Relaxed structures: P6/mmm YSi2(10-11) on Immm Na2PtO2(001)

4 cells of YSi2(10-11) on 6 of Na2PtO2(001), with [2-1-1-3] along [110]; the film is strained by +2.0% and −3.1% in the plane and +0.3% along its normal. The learned potential PET-MAD placed the film on the substrate, for up to three pairs of terminations. DFT then relaxed up to 6 Å on each side of the interface, with the rest of the substrate held and the rest of the film rigid, and the same atoms of each slab alone.

The interface (48 Na, 48 O, 24 Pt, 40 Si and 20 Y atoms), relaxed in r2SCAN+rVV10:
180
Lattice="3.1359 4.5388 0 -12.5437 9.0776 0 0 0 44.8" pbc="T T F"
Na -0.001 0.01 6.981
Na -6.273 4.548 6.981
Na -3.137 4.549 6.981
Na -0.001 4.548 6.981
Na -9.409 9.087 6.981
Na -6.273 9.087 6.981
O -3.131 2.278 7.151
O 0.005 2.278 7.151
O -9.403 6.817 7.151
O -6.267 6.817 7.151
O -3.131 6.817 7.151
O -9.403 11.356 7.151
Pt -1.564 2.269 8.451
Pt -7.836 6.807 8.451
Pt -4.7 6.807 8.451
Pt -1.564 6.808 8.451
Pt -10.972 11.346 8.451
Pt -7.836 11.346 8.451
O -3.131 2.271 9.783
O 0.005 2.271 9.783
O -9.403 6.81 9.783
O -6.267 6.81 9.783
O -3.131 6.81 9.783
O -9.403 11.349 9.783
Na -3.139 4.54 10.168
Na -0.003 4.54 10.168
Na 3.133 4.54 10.168
Na -9.411 9.079 10.168
Na -6.275 9.079 10.168
Na -3.139 9.079 10.168
Na -1.562 2.269 11.517
Na -7.834 6.808 11.517
Na -4.698 6.808 11.517
Na -1.562 6.808 11.517
Na -10.97 11.346 11.517
Na -7.834 11.346 11.517
O -4.704 4.539 11.871
O -1.568 4.539 11.871
O 1.568 4.539 11.871
O -10.976 9.078 11.871
O -7.84 9.078 11.871
O -4.704 9.078 11.871
Pt 0 0 13.196
Pt -6.272 4.539 13.196
Pt -3.136 4.539 13.196
Pt 0 4.539 13.196
Pt -9.408 9.078 13.196
Pt -6.272 9.078 13.196
O -4.704 4.539 14.52
O -1.568 4.539 14.52
O 1.568 4.539 14.52
O -10.976 9.078 14.52
O -7.84 9.078 14.52
O -4.704 9.078 14.52
Na -1.568 2.269 14.842
Na 1.568 2.269 14.842
Na -7.84 6.808 14.842
Na -4.704 6.808 14.842
Na -1.568 6.808 14.842
Na -7.84 11.347 14.842
Na 0 0 16.225
Na -6.272 4.539 16.225
Na -3.136 4.539 16.225
Na 0 4.539 16.225
Na -9.408 9.078 16.225
Na -6.272 9.078 16.225
O -3.136 2.269 16.547
O 0 2.269 16.547
O -9.408 6.808 16.547
O -6.272 6.808 16.547
O -3.136 6.808 16.547
O -9.408 11.347 16.547
Pt -1.568 2.269 17.871
Pt 1.568 2.269 17.871
Pt -7.84 6.808 17.871
Pt -4.704 6.808 17.871
Pt -1.568 6.808 17.871
Pt -7.84 11.347 17.871
O -3.14 2.28 19.178
O 0.003 2.269 19.178
O -6.279 6.801 19.202
O -3.142 6.809 19.188
O -9.399 11.345 19.192
O -6.266 11.337 19.205
Na -3.167 4.537 19.52
Na -0.017 4.548 19.485
Na -12.523 9.086 19.513
Na -9.349 9.077 19.543
Na -3.184 9.063 19.55
Na -6.274 9.065 19.59
Na -1.576 2.289 20.891
Na 1.549 2.304 20.893
Na -7.831 6.782 20.948
Na -4.686 6.768 20.9
Na -1.558 6.795 20.928
Na -7.849 11.361 20.916
O -4.812 4.513 21.247
O -1.585 4.548 21.164
O 1.554 4.56 21.151
O -10.855 9.108 21.241
O -4.788 9.018 21.415
O -7.743 9.067 21.428
Pt -0.005 0.099 22.475
Pt -3.148 4.52 22.501
Pt -0.01 4.613 22.487
Pt -3.132 8.983 22.668
Pt -9.42 9.132 22.657
Pt -6.247 9.015 22.799
O 1.581 4.719 23.73
O -4.651 4.407 23.831
O -1.6 4.619 23.794
O -11.041 9.29 23.821
Na -4.564 6.601 23.977
Na -1.595 2.397 24.103
Na 1.449 2.492 24.085
O -7.878 9.099 24.117
Na -8.085 11.581 24.078
Na -7.816 6.66 24.158
O -4.632 8.888 24.157
Na -1.419 6.798 24.272
Si -7.623 9.159 25.854
Y -4.577 8.683 26.529
Si -9.795 12.23 26.623
Si -2.782 2.049 26.74
Si -5.156 5.727 26.709
Y -2.188 4.921 27.116
Si -7.088 7.114 27.051
Si 0.776 4.324 27.22
Y -10.021 7.266 27.232
Si -1.645 7.933 27.176
Y 0.211 1.433 27.286
Si -9.283 10.061 27.318
Si -8.1 6.022 29.053
Si -2.695 7.175 29.208
Si -0.285 3.715 29.284
Si -10.46 9.371 29.285
Y -2.827 2.099 29.715
Y -5.193 5.529 29.697
Y -7.476 8.91 29.651
Y -9.844 12.269 29.718
Si -2.169 5.006 30.012
Si -4.556 8.428 29.977
Si 0.232 1.565 30.089
Si -9.898 7.23 30.085
Si -1.075 0.87 31.853
Si -3.427 4.274 31.853
Si -5.779 7.679 31.853
Si -8.131 11.083 31.853
Y -0.403 3.782 32.283
Y -8.243 6.051 32.283
Y -2.755 7.186 32.283
Y -10.595 9.455 32.283
Si -2.867 2.155 32.717
Si -5.219 5.559 32.717
Si -7.571 8.963 32.717
Si -9.923 12.367 32.717
Si 1.308 2.48 34.474
Si -6.532 4.75 34.474
Si -1.044 5.884 34.474
Si -8.884 8.154 34.474
Y -1.145 0.854 34.894
Y -3.497 4.258 34.894
Y -5.848 7.663 34.894
Y -8.2 11.067 34.894
Si -0.508 3.755 35.306
Si -2.86 7.159 35.306
Si -10.7 9.428 35.306
Si -5.212 10.563 35.306
Si -1.665 3.014 37.243
Si -4.017 6.418 37.243
Si -11.857 8.688 37.243
Si -6.369 9.822 37.243
Y 1.335 2.525 37.39
Y -6.505 4.794 37.39
Y -1.017 5.929 37.39
Y -8.857 8.198 37.39
Si -1.171 0.855 38.102
Si -3.523 4.259 38.102
Si -5.875 7.663 38.102
Si -8.227 11.067 38.102

The strained slab of P6/mmm YSi2(10-11) alone (40 Si and 20 Y atoms), relaxed in r2SCAN+rVV10:
60
Lattice="3.1359 4.5388 0 -12.5437 9.0776 0 0 0 25.6" pbc="T T F"
Si -5.115 5.378 7.025
Si 0.373 6.513 7.025
Si -7.467 8.782 7.025
Si -9.819 12.186 7.025
Y 0.181 1.427 7.695
Y -2.171 4.83 7.696
Y -4.523 8.235 7.696
Y -6.875 11.639 7.695
Si 0.798 4.317 7.76
Si -7.042 6.586 7.76
Si -1.554 7.721 7.76
Si -9.394 9.991 7.76
Si -0.322 3.611 9.761
Si -2.674 7.016 9.761
Si -10.514 9.285 9.761
Si -5.026 10.42 9.761
Y -5.192 5.387 10.196
Y 0.296 6.521 10.196
Y -7.544 8.791 10.195
Y -9.896 12.195 10.195
Si 0.183 1.469 10.572
Si -2.169 4.873 10.572
Si -4.521 8.278 10.572
Si -6.873 11.682 10.572
Si -3.461 4.139 12.365
Si 2.027 5.274 12.365
Si -5.813 7.543 12.365
Si -8.165 10.947 12.365
Y -0.438 3.646 12.795
Y -2.789 7.051 12.795
Y -10.629 9.32 12.795
Y -5.141 10.455 12.795
Si -5.253 5.423 13.229
Si 0.235 6.558 13.229
Si -7.605 8.828 13.229
Si -9.957 12.232 13.229
Si 1.273 2.345 14.986
Si -1.078 5.749 14.986
Si -8.918 8.018 14.986
Si -3.431 9.153 14.986
Y -3.531 4.123 15.406
Y 1.957 5.258 15.406
Y -5.883 7.527 15.406
Y -8.235 10.931 15.406
Si -0.542 3.619 15.818
Si -2.894 7.024 15.818
Si -10.734 9.293 15.818
Si -5.246 10.428 15.818
Si -1.699 2.879 17.755
Si -4.051 6.283 17.755
Si -6.403 9.687 17.755
Si -8.755 13.091 17.755
Y 1.301 2.389 17.902
Y -1.051 5.793 17.902
Y -8.891 8.063 17.902
Y -3.403 9.197 17.902
Si -3.557 4.123 18.613
Si 1.931 5.258 18.613
Si -5.909 7.528 18.613
Si -8.261 10.932 18.613
